Relaxed point defects in In9As8Te2Rb (I-4m2)

Each is one defect in a periodic cell, named by the atoms that it adds and removes. Nearby atoms may have rearranged, and its site needn't be the most stable one. Unless it was free, the lattice is the bulk crystal's, which may come from another functional.

One Te vacancy (As48In54Rb6Te11, charge +2), relaxed in r2SCAN+rVV10:
119
Lattice="8.644 4.322 0 8.644 -8.644 0 -2.161 -2.161 -32.0062" pbc="T T T"
As 6.481 -8.644 -30.506
As 2.158 -4.322 -30.507
As 6.482 -4.322 -30.502
As 10.806 -4.324 -30.502
As 2.156 -0.001 -30.5
As 6.48 -0.002 -30.504
In 8.638 -8.641 -29.009
In 4.319 -4.316 -29.015
In 8.646 -4.322 -29.011
In 12.968 -4.325 -29.01
In 4.32 -0.003 -29.011
In 8.642 -0.004 -29.015
As 4.325 -6.479 -27.493
As 8.643 -6.48 -27.48
As 12.963 -6.487 -27.483
As -0.009 -2.164 -27.491
As 4.322 -2.161 -27.481
As 8.64 -2.162 -27.483
In 6.479 -6.461 -25.998
In 10.804 -6.484 -25.993
In 2.151 -2.159 -26.009
In 6.482 -2.162 -25.989
In 10.809 -2.162 -26.009
In 6.479 2.137 -25.997
As 6.483 -8.645 -24.494
As 2.161 -4.321 -24.483
As 10.822 -4.316 -24.471
As 2.147 -0.008 -24.469
As 6.487 -4.316 -24.448
As 6.481 -0.009 -24.446
In 8.618 -8.642 -23.001
In 4.306 -4.292 -22.983
In 8.671 -4.285 -22.985
In 12.994 -4.323 -22.999
In 4.3 -0.038 -22.982
In 8.663 -0.029 -22.979
As 4.254 -6.489 -21.46
As 8.719 -6.481 -21.459
As 12.893 -6.486 -21.458
As 0.068 -2.155 -21.458
As 4.314 -2.164 -21.397
As 8.656 -2.162 -21.398
In 6.484 -6.041 -20.252
In 6.483 1.715 -20.25
In 2.175 -2.19 -19.855
In 6.485 -2.165 -19.899
In 10.793 -2.151 -19.854
In 10.806 -6.489 -19.83
Te 6.531 -4.363 -18.091
Te 2.161 -4.33 -18.087
Te 11.029 -4.319 -18.1
Te 1.934 -0.016 -18.104
Te 6.438 0.034 -18.091
Rb 4.281 -2.161 -15.886
Rb 8.686 -2.163 -15.884
Rb 12.919 -6.542 -15.813
Rb 4.312 -6.427 -15.813
Rb 8.692 -6.424 -15.812
Rb 8.653 2.101 -15.814
Te 6.486 -4.298 -13.856
Te 15.125 -4.326 -13.914
Te 6.48 -0.027 -13.859
Te 10.809 -4.31 -13.838
Te 2.157 -0.016 -13.839
Te 10.805 0 -13.826
In 8.629 -8.646 -12.076
In 4.332 -4.312 -12.054
In 8.641 -4.312 -12.059
In 12.979 -4.319 -12.075
In 4.324 -0.005 -12.06
In 8.634 -0.007 -12.056
As 8.636 -6.485 -10.584
As 12.976 -6.479 -10.583
As 4.326 -2.157 -10.562
As 8.642 -2.16 -10.561
As 12.982 -2.162 -10.579
As 8.631 2.163 -10.579
In 10.806 -6.48 -9.07
In 2.154 -2.158 -9.058
In 10.816 -2.163 -9.059
In 6.489 -6.483 -9.046
In 6.484 -2.159 -9.039
In 6.481 2.16 -9.048
As 10.805 -4.324 -7.561
As 15.127 -4.323 -7.551
As 2.159 0.006 -7.563
As 10.804 0 -7.561
As 6.483 -4.323 -7.549
As 6.481 0.003 -7.546
In 8.646 -8.644 -6.041
In 4.318 -4.323 -6.041
In 8.646 -4.32 -6.04
In 12.964 -4.324 -6.041
In 4.315 0.003 -6.04
In 8.647 -0.001 -6.04
As 8.642 -6.483 -4.536
As 12.962 -6.482 -4.532
As 4.317 -2.161 -4.537
As 8.643 -2.161 -4.533
As 12.961 -2.162 -4.536
As 8.645 2.161 -4.536
In 6.479 -6.485 -3.031
In 10.8 -6.483 -3.026
In 2.159 -2.164 -3.027
In 6.478 -2.159 -3.03
In 10.803 -2.165 -3.026
In 6.483 2.159 -3.03
As 6.481 -4.322 -1.519
As 10.803 -4.323 -1.512
As 15.125 -4.323 -1.517
As 2.158 -0.001 -1.516
As 6.481 0 -1.515
As 10.805 -0.002 -1.515
In 4.323 -4.324 -0.017
In 8.639 -4.321 -0.017
In 12.966 -4.325 -0.015
In 4.317 0.001 -0.017
In 8.644 -0.002 -0.017
In 8.642 4.32 -0.017

One Te vacancy (As48In54Rb6Te11, charge -2), loosely relaxed in r2SCAN+rVV10:
119
Lattice="8.644 4.322 0 8.644 -8.644 0 -2.161 -2.161 -32.0062" pbc="T T T"
In 6.481 -6.482 -31.987
In 10.806 -6.483 -31.989
In 15.125 -6.48 -31.986
In 2.16 -2.16 -31.989
In 6.484 -2.16 -31.985
In 10.801 -2.16 -31.987
As 6.477 -8.643 -30.48
As 2.153 -4.322 -30.486
As 6.476 -4.322 -30.482
As 10.8 -4.323 -30.486
As 2.156 0 -30.486
As 6.477 0.001 -30.482
In 8.64 -8.652 -28.943
In 4.312 -4.329 -28.944
In 8.64 -4.333 -28.945
In 12.956 -4.322 -28.941
In 4.314 -0.001 -28.944
In 8.639 -0.001 -28.942
As 4.308 -2.164 -27.452
As 8.642 -2.168 -27.453
As 4.302 -6.484 -27.442
As 8.637 -6.491 -27.447
As 12.957 -6.484 -27.448
As 0.005 -2.165 -27.442
In 6.469 -6.503 -25.911
In 10.796 -6.486 -25.901
In 2.164 -2.161 -25.884
In 6.474 -2.167 -25.926
In 10.783 -2.162 -25.884
In 6.479 2.171 -25.91
As 6.48 -8.649 -24.415
As 2.154 -4.323 -24.388
As 6.471 -4.325 -24.443
As 10.792 -4.332 -24.403
As 2.17 0.005 -24.4
As 6.487 -0.006 -24.443
In 8.655 -8.64 -22.858
In 4.339 -4.367 -22.867
In 8.61 -4.366 -22.88
In 12.951 -4.334 -22.857
In 4.354 0.042 -22.874
In 8.617 0.04 -22.861
As 4.328 -2.16 -21.421
As 8.631 -2.171 -21.421
As 4.495 -6.506 -21.349
As 8.513 -6.49 -21.347
As 13.098 -6.48 -21.341
As -0.184 -2.142 -21.344
In 10.803 -6.488 -20.07
In 2.08 -2.165 -20.023
In 10.878 -2.169 -20.021
In 6.48 -2.17 -19.856
In 6.522 -7.053 -19.465
In 15.084 -5.915 -19.445
Te 6.54 -4.368 -18.181
Te 2.163 -4.326 -18.216
Te 10.998 -4.335 -18.206
Te 1.969 0.006 -18.207
Te 6.438 0.028 -18.179
Rb 4.342 -2.162 -16.235
Rb 8.633 -2.17 -16.237
Rb 12.954 -6.563 -16.124
Rb 4.352 -6.425 -16.142
Rb 8.662 -6.413 -16.127
Rb 8.623 2.094 -16.141
Te 6.489 -4.297 -13.884
Te 10.807 -4.308 -13.904
Te 15.131 -4.325 -13.942
Te 2.168 -0.017 -13.903
Te 6.49 -0.023 -13.885
Te 10.812 0 -13.898
In 8.651 -8.642 -12.151
In 12.969 -4.319 -12.152
In 4.327 -4.312 -12.131
In 8.648 -4.311 -12.13
In 4.33 -0.004 -12.131
In 8.653 -0.004 -12.132
As 8.646 -6.483 -10.621
As 12.97 -6.476 -10.621
As 4.323 -2.157 -10.601
As 8.652 -2.158 -10.6
As 12.976 -2.162 -10.619
As 8.642 2.167 -10.618
In 6.489 -6.482 -9.1
In 10.808 -6.476 -9.106
In 2.158 -2.154 -9.098
In 6.487 -2.155 -9.093
In 10.818 -2.161 -9.098
In 6.484 2.167 -9.101
As 6.487 -4.321 -7.582
As 10.808 -4.32 -7.581
As 15.13 -4.319 -7.579
As 2.163 0.008 -7.583
As 6.485 0.008 -7.58
As 10.809 0.004 -7.584
In 8.648 -8.642 -6.06
In 4.325 -4.32 -6.064
In 8.646 -4.32 -6.061
In 12.969 -4.323 -6.06
In 4.323 0.005 -6.061
In 8.648 0.001 -6.063
As 4.322 -2.159 -4.551
As 12.965 -2.159 -4.551
As 8.647 2.161 -4.55
As 8.643 -6.48 -4.548
As 12.966 -6.481 -4.545
As 8.642 -2.159 -4.549
In 6.481 -6.482 -3.023
In 10.803 -6.48 -3.022
In 2.162 -2.16 -3.023
In 6.481 -2.159 -3.022
In 10.805 -2.161 -3.025
In 6.486 2.16 -3.023
As 6.48 -4.321 -1.514
As 10.803 -4.32 -1.514
As 15.127 -4.322 -1.517
As 2.159 0.002 -1.515
As 6.484 0.001 -1.513
As 10.803 0 -1.516

One Te vacancy (As48In54Rb6Te11, charge -1, atomic moments summing to 0.6 μB), relaxed in r2SCAN+rVV10:
119
Lattice="8.644 4.322 0 8.644 -8.644 0 -2.161 -2.161 -32.0062" pbc="T T T"
In 6.481 -6.482 -31.986
In 10.806 -6.481 -31.99
In 15.122 -6.481 -31.986
In 2.16 -2.158 -31.99
In 6.483 -2.16 -31.984
In 10.802 -2.159 -31.99
As 6.474 -8.644 -30.477
As 2.153 -4.321 -30.484
As 6.476 -4.323 -30.478
As 10.797 -4.321 -30.484
As 2.155 0.001 -30.484
As 6.474 0.002 -30.478
In 8.64 -8.655 -28.951
In 4.311 -4.33 -28.951
In 8.637 0 -28.95
In 8.639 -4.331 -28.95
In 12.952 -4.32 -28.949
In 4.311 -0.005 -28.948
As 8.632 -6.493 -27.451
As 12.959 -6.483 -27.452
As 4.309 -2.169 -27.45
As 8.638 -2.164 -27.453
As 4.297 -6.484 -27.439
As 0.009 -2.167 -27.439
In 6.467 -6.501 -25.922
In 10.795 -6.487 -25.924
In 2.167 -2.174 -25.891
In 6.474 -2.168 -25.93
In 10.779 -2.153 -25.894
In 6.48 2.169 -25.924
As 6.477 -8.65 -24.421
As 2.154 -4.326 -24.368
As 6.468 -4.328 -24.437
As 10.759 -4.333 -24.42
As 2.198 0.005 -24.417
As 6.489 -0.005 -24.44
In 8.676 -8.639 -22.912
In 4.346 -4.359 -22.858
In 8.599 -4.359 -22.87
In 12.923 -4.336 -22.912
In 4.364 0.029 -22.87
In 8.607 0.029 -22.855
As 4.44 -6.531 -21.374
As 8.55 -6.517 -21.365
As 13.056 -6.459 -21.366
As 4.336 -2.161 -21.395
As 8.623 -2.172 -21.394
As -0.126 -2.12 -21.371
In 10.803 -6.492 -20.02
In 2.099 -2.162 -19.987
In 10.862 -2.171 -19.987
In 6.479 -2.164 -19.821
In 6.499 -7.078 -19.625
In 15.103 -5.894 -19.62
Te 6.541 -4.469 -18.208
Te 2.167 -4.328 -18.196
Te 11.005 -4.337 -18.186
Te 1.974 0.002 -18.178
Te 6.432 0.139 -18.202
Rb 4.368 -2.159 -16.213
Rb 8.61 -2.167 -16.214
Rb 12.948 -6.551 -16.069
Rb 4.335 -6.427 -16.087
Rb 8.675 -6.424 -16.065
Rb 8.637 2.097 -16.09
Te 6.49 -4.292 -13.885
Te 10.806 -4.298 -13.901
Te 15.132 -4.328 -13.944
Te 2.173 -0.024 -13.903
Te 6.492 -0.027 -13.888
Te 10.813 -0.003 -13.901
In 8.653 -8.644 -12.149
In 4.326 -4.31 -12.13
In 8.648 -4.308 -12.125
In 12.97 -4.318 -12.149
In 4.332 -0.007 -12.128
In 8.656 -0.005 -12.131
As 8.646 -6.484 -10.625
As 12.972 -6.477 -10.626
As 4.325 -2.158 -10.601
As 8.653 -2.156 -10.6
As 12.978 -2.16 -10.622
As 8.642 2.166 -10.621
In 6.49 -6.482 -9.098
In 10.808 -6.478 -9.107
In 2.158 -2.155 -9.096
In 6.488 -2.155 -9.089
In 10.82 -2.161 -9.096
In 6.483 2.167 -9.099
As 6.488 -4.321 -7.58
As 10.81 -4.322 -7.581
As 15.131 -4.319 -7.578
As 2.165 0.008 -7.583
As 6.485 0.009 -7.577
As 10.81 0.003 -7.582
In 8.65 -8.64 -6.058
In 4.326 -4.318 -6.058
In 8.648 -4.318 -6.059
In 12.969 -4.322 -6.057
In 4.324 0.006 -6.056
In 8.649 0.002 -6.059
As 8.643 -6.479 -4.545
As 12.966 -6.48 -4.539
As 4.322 -2.157 -4.544
As 8.643 -2.158 -4.545
As 12.965 -2.159 -4.545
As 8.647 2.164 -4.547
In 6.482 -6.481 -3.021
In 10.802 -6.479 -3.018
In 2.16 -2.158 -3.018
In 6.482 -2.158 -3.019
In 10.804 -2.16 -3.021
In 6.487 2.161 -3.021
As 6.481 -4.32 -1.509
As 10.803 -4.319 -1.508
As 15.126 -4.321 -1.512
As 2.157 0.003 -1.508
As 6.484 0.002 -1.508
As 10.802 0.001 -1.51

One As vacancy (As47In54Rb6Te12, charge -3), relaxed in r2SCAN+rVV10:
119
Lattice="8.644 4.322 0 8.644 -8.644 0 -2.161 -2.161 -32.0062" pbc="T T T"
In 6.483 -2.165 -31.973
In 6.508 -10.424 -31.328
In 6.455 -6.865 -31.333
As 2.157 -4.324 -30.51
As 6.458 -4.318 -30.511
As 10.719 -4.343 -30.521
As 2.242 0.018 -30.519
As 6.504 -0.009 -30.514
In 8.372 -8.668 -29.625
In 13.232 -4.309 -29.626
In 4.324 -4.336 -28.994
In 8.587 -4.341 -28.988
In 4.376 0.012 -28.991
In 8.635 0.008 -28.993
As 4.34 -6.627 -27.661
As 8.616 -6.641 -27.683
As 12.994 -6.331 -27.683
As -0.017 -2.021 -27.658
As 4.307 -2.16 -27.488
As 8.659 -2.167 -27.487
In 10.805 -6.487 -26.211
In 6.487 -6.512 -26.148
In 10.877 -2.2 -26.083
In 2.091 -2.128 -26.082
In 6.477 2.189 -26.147
In 6.483 -2.161 -26.02
As 10.804 -4.373 -24.56
As 2.165 -4.324 -24.561
As 2.168 0.046 -24.559
As 6.486 -8.644 -24.54
As 6.488 -4.366 -24.547
As 6.484 0.044 -24.548
In 8.651 -8.623 -23.053
In 4.321 -4.321 -23.053
In 8.654 -4.339 -23.051
In 12.966 -4.339 -23.054
In 4.32 0.021 -23.05
In 8.653 0.005 -23.055
As 4.312 -6.488 -21.509
As 8.647 -6.481 -21.48
As 12.972 -6.481 -21.48
As 0.018 -2.151 -21.508
As 4.33 -2.153 -21.513
As 8.644 -2.164 -21.515
In 6.47 -6.48 -19.992
In 10.809 -6.481 -19.973
In 2.173 -2.158 -19.992
In 6.487 -2.161 -19.998
In 10.8 -2.162 -19.994
In 6.503 2.163 -19.991
Te 6.484 -8.641 -18.187
Te 2.165 -4.321 -18.191
Te 6.474 -4.317 -18.189
Te 10.806 -4.313 -18.178
Te 2.168 -0.004 -18.179
Te 6.492 -0.002 -18.191
Rb 4.324 -6.481 -16.033
Rb 8.645 -6.479 -16.043
Rb 12.97 -6.48 -16.039
Rb 0.002 -2.159 -16.037
Rb 4.325 -2.159 -16.033
Rb 8.646 -2.159 -16.036
Te 6.486 -4.319 -13.842
Te 10.803 -4.319 -13.845
Te 15.13 -4.319 -13.844
Te 2.159 0.004 -13.844
Te 6.486 0.002 -13.844
Te 10.801 0.003 -13.843
In 4.321 -4.318 -12.056
In 12.965 -4.323 -12.058
In 4.321 0.001 -12.058
In 8.645 -8.642 -12.047
In 8.645 -4.32 -12.048
In 8.643 -0.001 -12.046
As 12.972 -6.483 -10.55
As 12.965 -2.16 -10.552
As 8.646 -6.481 -10.535
As 4.324 -2.158 -10.546
As 8.638 -2.161 -10.533
As 8.654 2.161 -10.535
In 6.476 -6.48 -8.999
In 10.818 -6.486 -8.998
In 2.174 -2.156 -8.986
In 6.474 -2.165 -8.984
In 10.81 -2.161 -9
In 6.486 2.158 -9
As 6.459 -4.329 -7.485
As 10.816 -4.323 -7.502
As 15.121 -4.324 -7.504
As 2.19 0.005 -7.486
As 6.484 0.002 -7.489
As 10.81 -0.005 -7.49
In 8.649 -8.631 -5.967
In 8.643 -4.34 -5.966
In 4.302 -4.339 -5.899
In 12.97 -4.327 -5.933
In 4.347 0.01 -5.9
In 8.649 -0.004 -5.938
As 8.64 -6.486 -4.466
As 8.64 -2.184 -4.475
As 8.64 2.177 -4.477
As 12.97 -6.464 -4.407
As 4.318 -2.164 -4.42
As 12.956 -2.188 -4.407
In 6.494 -6.488 -2.863
In 10.785 -6.488 -2.865
In 10.761 -2.256 -2.866
In 6.506 -2.242 -2.884
In 2.125 -2.087 -2.883
In 6.52 2.245 -2.866
As 6.494 -0.008 -1.505
As 10.791 0 -1.508
As 6.627 -4.359 -1.326
As 10.634 -4.38 -1.314
As 15.295 -4.273 -1.314
As 2.012 0.031 -1.323
In 12.965 -4.324 -0.058
In 4.314 0.024 -0.002
In 12.97 -0.026 -0.002

One As vacancy (As47In54Rb6Te12, charge +1), loosely relaxed in r2SCAN+rVV10:
119
Lattice="8.644 4.322 0 8.644 -8.644 0 -2.161 -2.161 -32.0062" pbc="T T T"
As 6.495 -8.655 -30.499
As 2.172 -4.337 -30.505
As 6.49 -4.336 -30.501
As 10.817 -4.334 -30.502
As 2.18 -0.022 -30.513
As 6.495 -0.013 -30.505
In 8.662 -8.654 -28.989
In 4.329 -4.333 -28.979
In 8.654 -4.332 -28.983
In 12.977 -4.331 -28.98
In 4.334 -0.011 -28.985
In 8.655 -0.008 -28.984
As 4.319 -6.493 -27.472
As 8.646 -6.495 -27.477
As 12.965 -6.494 -27.475
As 0.001 -2.169 -27.476
As 4.32 -2.171 -27.474
As 8.643 -2.17 -27.475
In 6.481 -6.494 -25.961
In 10.802 -6.49 -25.958
In 2.158 -2.166 -25.958
In 6.48 -2.173 -25.96
In 10.8 -2.168 -25.957
In 6.481 2.154 -25.961
As 6.471 -0.008 -24.453
As 6.468 -8.653 -24.449
As 2.15 -4.328 -24.448
As 6.47 -4.334 -24.449
As 10.791 -4.33 -24.447
As 2.147 -0.006 -24.447
In 8.626 -8.649 -22.936
In 4.308 -4.331 -22.933
In 8.627 -4.334 -22.934
In 12.95 -4.332 -22.935
In 4.309 -0.006 -22.939
In 8.629 -0.009 -22.939
As 4.303 -6.493 -21.421
As 8.627 -6.492 -21.421
As 12.947 -6.492 -21.42
As -0.021 -2.168 -21.43
As 4.306 -2.165 -21.429
As 8.623 -2.168 -21.428
In 6.465 -6.488 -19.914
In 10.786 -6.493 -19.909
In 2.141 -2.16 -19.928
In 6.465 -2.163 -19.918
In 10.779 -2.167 -19.918
In 6.467 2.152 -19.916
Te 2.107 -4.317 -18.152
Te 6.45 -8.657 -18.139
Te 6.462 -4.319 -18.144
Te 10.75 -4.328 -18.137
Te 2.117 -0.017 -18.136
Te 6.445 -0.008 -18.131
Rb 12.923 -2.144 -16.149
Rb 8.604 -6.519 -16.023
Rb 12.915 -6.525 -16.045
Rb 4.28 -2.138 -15.99
Rb 8.576 -2.139 -16
Rb 8.593 2.132 -15.993
Te 6.434 -4.318 -13.854
Te 10.751 -0.031 -13.853
Te 10.78 -4.45 -13.83
Te 15.06 -4.42 -13.831
Te 2.173 -0.001 -13.748
Te 6.192 0.132 -13.521
In 12.92 -3.568 -12.379
In 8.603 -8.589 -12.088
In 8.587 -4.308 -12.068
In 4.267 -4.035 -12.1
In 8.564 -0.002 -12.088
In 4.039 0.525 -11.64
As 8.74 -6.468 -10.579
As 8.658 -2.155 -10.578
As 4.295 -1.944 -10.562
As 8.7 2.173 -10.61
As 12.988 -1.868 -10.49
In 11.174 -6.695 -9.453
In 6.586 -6.458 -9.085
In 6.473 -2.192 -9.114
In 2.21 -2.227 -9.007
In 10.795 -2.243 -9.034
In 6.84 2.122 -8.82
As 10.91 -4.553 -7.774
As 6.504 -4.32 -7.567
As 15.112 -4.289 -7.568
As 2.182 0.015 -7.625
As 6.471 -0.079 -7.523
As 10.809 -0.075 -7.539
In 8.75 -4.406 -6.176
In 8.691 -8.628 -6.064
In 12.923 -4.362 -6.075
In 4.34 -4.35 -6.037
In 4.278 -0.014 -6.031
In 8.671 -0.04 -6.002
As 8.674 -6.482 -4.557
As 8.695 -2.262 -4.6
As 12.978 -2.204 -4.563
As 8.672 2.161 -4.566
As 12.991 -6.497 -4.541
As 4.342 -2.184 -4.547
In 6.529 -2.205 -3.059
In 6.499 -6.504 -3.044
In 10.834 -6.496 -3.02
In 2.182 -2.177 -3.024
In 10.824 -2.182 -3.033
In 6.516 2.15 -3.028
As 6.517 -0.034 -1.553
As 6.498 -4.347 -1.532
As 10.822 -4.334 -1.517
As 15.15 -4.334 -1.525
As 2.181 -0.015 -1.523
As 10.818 -0.021 -1.528
In 4.336 -4.337 -0.007
In 8.655 -4.337 -0.002
In 12.986 -4.335 -0.001
In 0.02 -0.01 0
In 4.354 -0.025 -0.018
In 8.659 -0.016 -0.003

One As vacancy (As47In54Rb6Te12, charge -1), relaxed in r2SCAN+rVV10:
119
Lattice="8.644 4.322 0 8.644 -8.644 0 -2.161 -2.161 -32.0062" pbc="T T T"
As 2.161 0.004 -30.551
As 6.483 -8.639 -30.523
As 2.159 -4.321 -30.529
As 6.482 -4.32 -30.527
As 10.804 -4.318 -30.528
As 6.48 -0.001 -30.524
In 8.652 -8.645 -29.018
In 4.32 -4.32 -29.012
In 8.643 -4.322 -29.01
In 12.964 -4.319 -29.01
In 4.312 0.002 -29.018
In 8.642 -0.001 -29.01
As 4.322 -6.48 -27.486
As 8.647 -6.486 -27.489
As 12.965 -6.482 -27.489
As 0.001 -2.159 -27.488
As 4.318 -2.158 -27.49
As 8.644 -2.161 -27.485
In 6.485 -6.486 -25.968
In 10.806 -6.486 -25.965
In 2.16 -2.161 -25.965
In 6.48 -2.16 -25.968
In 10.806 -2.16 -25.963
In 6.483 2.163 -25.968
As 6.481 -8.645 -24.444
As 2.158 -4.321 -24.444
As 6.484 -4.324 -24.449
As 10.807 -4.324 -24.447
As 2.163 -0.001 -24.442
As 6.48 0.001 -24.448
In 8.643 -8.646 -22.919
In 4.323 -4.324 -22.923
In 8.646 -4.324 -22.922
In 12.964 -4.327 -22.914
In 4.323 0 -22.914
In 8.638 -0.003 -22.92
As 4.322 -6.484 -21.404
As 8.648 -6.483 -21.404
As 12.967 -6.485 -21.391
As -0.002 -2.164 -21.404
As 4.325 -2.165 -21.403
As 8.645 -2.164 -21.403
In 6.485 -6.484 -19.877
In 10.801 -6.492 -19.861
In 2.161 -2.167 -19.877
In 6.485 -2.174 -19.87
In 10.807 -2.157 -19.871
In 6.489 2.162 -19.861
Te 6.488 -8.639 -18.104
Te 2.159 -4.323 -18.103
Te 6.478 -4.329 -18.103
Te 10.806 -4.319 -18.096
Te 2.147 -0.013 -18.103
Te 6.484 -0.011 -18.097
Rb 12.961 -6.481 -15.907
Rb 8.645 -2.159 -15.861
Rb 8.711 -6.463 -15.811
Rb 12.948 -2.176 -15.833
Rb 4.331 -2.147 -15.838
Rb 8.574 2.14 -15.814
Te 6.54 -4.262 -13.823
Te 15.098 -4.292 -13.838
Te 10.744 -0.053 -13.832
Te 2.184 -0.034 -13.836
Te 11.096 -4.464 -13.45
Te 6.196 0.143 -13.452
In 8.642 -8.642 -12.141
In 4.318 -4.317 -12.072
In 8.706 -4.347 -12.01
In 8.584 0.03 -12.014
In 13.36 -4.649 -11.605
In 3.928 0.34 -11.609
As 8.632 -6.53 -10.558
As 13.032 -2.172 -10.603
As 4.257 -2.138 -10.606
As 8.658 2.211 -10.559
As 8.643 -2.158 -10.545
In 11.036 -6.833 -9.466
In 6.254 2.519 -9.467
In 10.867 -2.257 -9.112
In 6.421 -2.056 -9.113
In 6.472 -6.388 -9.026
In 2.174 -2.25 -9.028
As 10.898 -4.575 -7.812
As 6.39 0.261 -7.81
As 15.122 -4.266 -7.575
As 6.492 -4.212 -7.574
As 2.166 -0.052 -7.576
As 10.796 -0.104 -7.573
In 8.741 -4.374 -6.22
In 8.547 0.055 -6.217
In 8.645 -8.644 -6.098
In 4.322 -4.321 -6.075
In 12.931 -4.348 -6.141
In 4.357 0.027 -6.14
As 8.643 -2.16 -4.709
As 8.648 -6.467 -4.598
As 12.966 -6.482 -4.572
As 12.951 -2.186 -4.598
As 4.337 -2.134 -4.597
As 8.639 2.148 -4.596
In 6.477 -6.493 -3.098
In 10.802 -6.477 -3.075
In 2.167 -2.15 -3.096
In 6.519 -2.196 -3.126
In 10.767 -2.124 -3.128
In 6.485 2.158 -3.074
As 6.485 -4.331 -1.567
As 10.789 -4.289 -1.582
As 15.133 -4.321 -1.554
As 2.158 0.003 -1.555
As 6.5 -0.029 -1.581
As 10.806 0.011 -1.567
In 4.324 -4.319 -0.053
In 12.955 -4.305 -0.065
In 4.336 -0.009 -0.064
In 8.646 -8.642 -0.036
In 8.645 -4.32 -0.049
In 8.646 0.003 -0.05

One As vacancy (As47In54Rb6Te12, charge -2, atomic moments summing to 0.6 μB), loosely relaxed in r2SCAN+rVV10:
119
Lattice="8.644 4.322 0 8.644 -8.644 0 -2.161 -2.161 -32.0062" pbc="T T T"
In 6.485 -2.166 -31.992
In 6.473 -10.497 -31.399
In 6.492 -6.796 -31.401
As 2.158 -4.323 -30.503
As 6.496 -4.29 -30.501
As 10.796 -4.34 -30.533
As 2.166 0.011 -30.531
As 6.467 -0.039 -30.505
In 8.324 -8.649 -29.533
In 13.279 -4.326 -29.531
In 4.341 -4.324 -29.005
In 8.637 -4.33 -28.986
In 4.326 0.002 -28.99
In 8.619 -0.001 -29.007
As 4.364 -6.609 -27.663
As 8.612 -6.616 -27.663
As 12.993 -6.357 -27.664
As -0.046 -2.038 -27.663
As 4.3 -2.163 -27.491
As 8.663 -2.162 -27.491
In 10.802 -6.487 -26.183
In 6.488 -6.498 -26.117
In 10.878 -2.204 -26.088
In 2.085 -2.12 -26.088
In 6.473 2.179 -26.118
In 6.481 -2.158 -26.019
As 10.8 -4.364 -24.563
As 2.161 -4.322 -24.584
As 2.165 0.039 -24.561
As 6.482 -8.643 -24.542
As 6.483 -4.352 -24.544
As 6.484 0.034 -24.543
In 4.31 -4.314 -23.056
In 12.962 -4.339 -23.051
In 8.657 -0.002 -23.055
In 8.646 -8.625 -23.049
In 8.649 -4.335 -23.045
In 4.319 0.016 -23.044
As 4.305 -6.483 -21.525
As 8.643 -6.481 -21.492
As 12.965 -6.481 -21.492
As 0.016 -2.155 -21.521
As 4.324 -2.154 -21.518
As 8.643 -2.164 -21.519
In 6.463 -6.477 -20.002
In 10.803 -6.48 -19.978
In 2.167 -2.157 -19.995
In 6.483 -2.16 -20.002
In 10.799 -2.161 -19.996
In 6.499 2.162 -20
Te 6.486 -8.641 -18.208
Te 2.161 -4.321 -18.204
Te 6.479 -4.318 -18.204
Te 10.801 -4.313 -18.191
Te 2.167 -0.003 -18.192
Te 6.492 0 -18.206
Rb 4.326 -6.476 -16.024
Rb 8.645 -6.478 -16.035
Rb 12.972 -6.479 -16.029
Rb 0.003 -2.156 -16.03
Rb 4.325 -2.159 -16.024
Rb 8.647 -2.157 -16.031
Te 6.487 -4.317 -13.837
Te 10.801 -4.32 -13.836
Te 15.135 -4.32 -13.835
Te 2.161 0.006 -13.837
Te 6.491 0.003 -13.836
Te 10.804 0.004 -13.836
In 4.324 -4.32 -12.053
In 12.968 -4.326 -12.056
In 4.326 -0.003 -12.055
In 8.649 -8.639 -12.04
In 8.645 -4.319 -12.042
In 8.647 0.001 -12.039
As 8.649 -6.48 -10.523
As 12.974 -6.486 -10.544
As 4.326 -2.161 -10.539
As 8.642 -2.161 -10.523
As 12.967 -2.162 -10.547
As 8.654 2.163 -10.526
In 6.475 -6.479 -8.998
In 10.823 -6.49 -8.996
In 2.176 -2.157 -8.985
In 6.476 -2.166 -8.984
In 10.814 -2.164 -8.998
In 6.485 2.16 -8.998
As 6.458 -4.328 -7.477
As 10.82 -4.326 -7.495
As 15.12 -4.322 -7.496
As 2.193 0.002 -7.476
As 6.482 0.002 -7.485
As 10.815 -0.006 -7.486
In 8.65 -8.633 -5.973
In 8.645 -4.342 -5.975
In 8.65 -0.004 -5.953
In 4.302 -4.335 -5.9
In 12.971 -4.327 -5.933
In 4.35 0.003 -5.901
As 8.643 -6.487 -4.467
As 8.641 -2.181 -4.48
As 8.642 2.173 -4.479
As 12.969 -6.468 -4.402
As 4.321 -2.166 -4.403
As 12.96 -2.187 -4.402
In 6.502 -6.484 -2.877
In 10.783 -6.492 -2.878
In 6.518 -2.236 -2.893
In 10.759 -2.235 -2.887
In 2.12 -2.095 -2.891
In 6.522 2.224 -2.885
As 6.487 -0.011 -1.497
As 10.802 0.002 -1.5
As 6.633 -4.361 -1.323
As 10.655 -4.368 -1.339
As 15.276 -4.285 -1.337
As 2.008 0.031 -1.323
In 12.965 -4.326 -0.065
In 4.339 -4.334 -0.005
In 4.303 0.008 -0.008
